Relaxed structures from a DFT study of F on O's site next to In on Hf's site in HfO2 (P21/c); on the O site with 3 Hf at 2.04 to 2.14 Å

They can include metastable forms, forms that only their symmetry keeps from distorting, and reference structures, such as a clean host or a free molecule. Many lattices were held, and may come from another functional. Learned potentials proposed many of the starting structures, and made any amorphous part.

A supercell with the defect (1 F, 47 Hf, 1 In and 95 O atoms), relaxed in r2SCAN:
144
Lattice="-4.2489 10.3633 -5.2169 4.2489 10.3633 5.2169 11.0918 -5.1816 -5.2374" pbc="T T T"
Hf 7.662 5.317 -8.89
O 6.151 6.511 -7.937
O 6.658 3.858 -7.732
O 6.662 9.02 -7.729
O 8.475 6.062 -7.057
O 8.47 0.87 -7.036
O 3.359 6.053 -7.028
O 8.489 11.234 -7.044
Hf 5.093 10.142 -6.759
Hf 5.064 4.971 -6.737
Hf 7.3 2.368 -6.308
Hf 2.184 7.566 -6.313
Hf 7.298 7.555 -6.311
O 9.029 -1.73 -6.046
O 3.906 3.461 -6.025
O 9.015 3.472 -6.049
O -1.198 8.624 -6.034
O 3.91 8.644 -6.036
O 9.015 8.645 -6.03
O 10.843 1.273 -5.359
O 10.837 6.436 -5.352
O 5.736 11.618 -5.352
O 10.922 -3.947 -5.284
O 5.732 1.253 -5.337
O 0.617 6.443 -5.336
O 5.729 6.436 -5.334
O 0.62 11.635 -5.325
O 10.84 11.611 -5.348
O 6.219 3.923 -5.116
O 1.108 9.113 -5.11
O 6.222 9.104 -5.118
O 8.051 1.72 -4.429
O 2.936 6.905 -4.424
O 8.049 6.896 -4.425
O 2.937 12.085 -4.421
O 8.042 12.077 -4.437
F -2.089 12.047 -4.294
Hf 9.782 -2.377 -4.156
Hf 9.772 2.808 -4.153
Hf 9.745 13.155 -4.159
Hf 4.647 2.804 -4.132
Hf -0.464 7.994 -4.14
Hf 4.65 7.988 -4.14
Hf 9.767 7.986 -4.146
Hf -0.334 13.238 -4.115
Hf 4.661 13.17 -4.147
Hf 6.874 0.21 -3.707
Hf 11.99 0.213 -3.722
Hf 1.747 5.399 -3.708
Hf 6.869 5.395 -3.702
Hf 11.99 5.392 -3.711
Hf 1.761 10.578 -3.701
Hf 6.865 10.575 -3.71
Hf 11.976 10.579 -3.715
Hf 6.873 15.763 -3.713
O 8.596 -0.874 -3.433
O 3.465 4.303 -3.408
O 8.588 4.31 -3.43
O -1.645 9.52 -3.438
O 3.475 9.492 -3.422
O 8.588 9.492 -3.429
O 3.496 14.685 -3.428
O 8.593 14.671 -3.421
O 5.309 1.335 -2.727
O 10.423 1.33 -2.747
O 0.183 6.533 -2.729
O 5.305 6.523 -2.729
O 10.421 6.513 -2.736
O 0.194 11.716 -2.721
O 5.301 11.696 -2.74
O 10.407 11.708 -2.732
O 5.306 16.882 -2.732
O 0.634 3.896 -2.567
O 5.798 -1.33 -2.51
O 5.788 3.849 -2.501
O 10.902 3.845 -2.519
O 0.665 9.042 -2.502
O 5.791 9.033 -2.505
O 10.9 9.03 -2.515
O 0.705 14.229 -2.501
O 5.802 14.208 -2.516
O 2.49 0.822 -1.796
O 7.626 0.869 -1.818
O 2.498 6.054 -1.815
O 7.617 6.053 -1.809
O 12.739 6.05 -1.818
O 2.501 11.231 -1.808
O 7.618 11.238 -1.821
O 2.513 16.419 -1.804
Hf 4.202 -0.204 -1.533
Hf -0.899 4.968 -1.53
Hf 4.216 4.972 -1.527
Hf 9.338 4.967 -1.538
Hf 4.222 10.147 -1.525
Hf 9.334 10.148 -1.537
Hf -0.895 10.156 -1.525
Hf -0.896 15.324 -1.518
Hf 4.234 15.327 -1.532
In 1.333 2.456 -1.158
Hf 6.452 2.369 -1.105
Hf 11.555 2.377 -1.115
Hf 1.32 7.559 -1.095
Hf 6.439 7.563 -1.097
Hf 11.558 7.554 -1.105
Hf 1.329 12.734 -1.082
Hf 6.435 12.736 -1.101
Hf 1.324 17.915 -1.088
O 8.168 3.455 -0.825
O 13.271 3.468 -0.826
O 3.04 8.646 -0.808
O 8.162 8.646 -0.819
O 3.043 13.826 -0.823
O 3.116 3.477 -0.731
O 4.876 6.441 -0.116
O 9.988 6.439 -0.125
O 4.872 11.626 -0.138
O 5.423 3.942 0.123
O 10.479 3.926 0.093
O 0.227 3.96 0.12
O 0.245 9.11 0.109
O 5.355 9.107 0.109
O 10.482 9.106 0.095
O 0.241 14.284 0.107
O 5.362 14.292 0.083
O 0.238 19.441 0.119
O 2.079 6.885 0.793
O 7.194 6.921 0.797
O 12.311 6.893 0.785
O 2.059 12.081 0.795
O 7.179 12.087 0.799
O 2.061 17.272 0.812
Hf 3.788 7.99 1.086
Hf 8.915 8 1.078
Hf 3.784 13.17 1.071
Hf 6.038 5.43 1.522
Hf 6.001 10.587 1.527
O 2.606 4.264 1.821
O 2.602 9.477 1.811
O 7.733 9.497 1.788
O 2.583 14.669 1.794
O 4.378 11.661 2.431
O 4.439 6.51 2.495
O 4.923 9.019 2.723
Hf 3.383 10.168 3.697
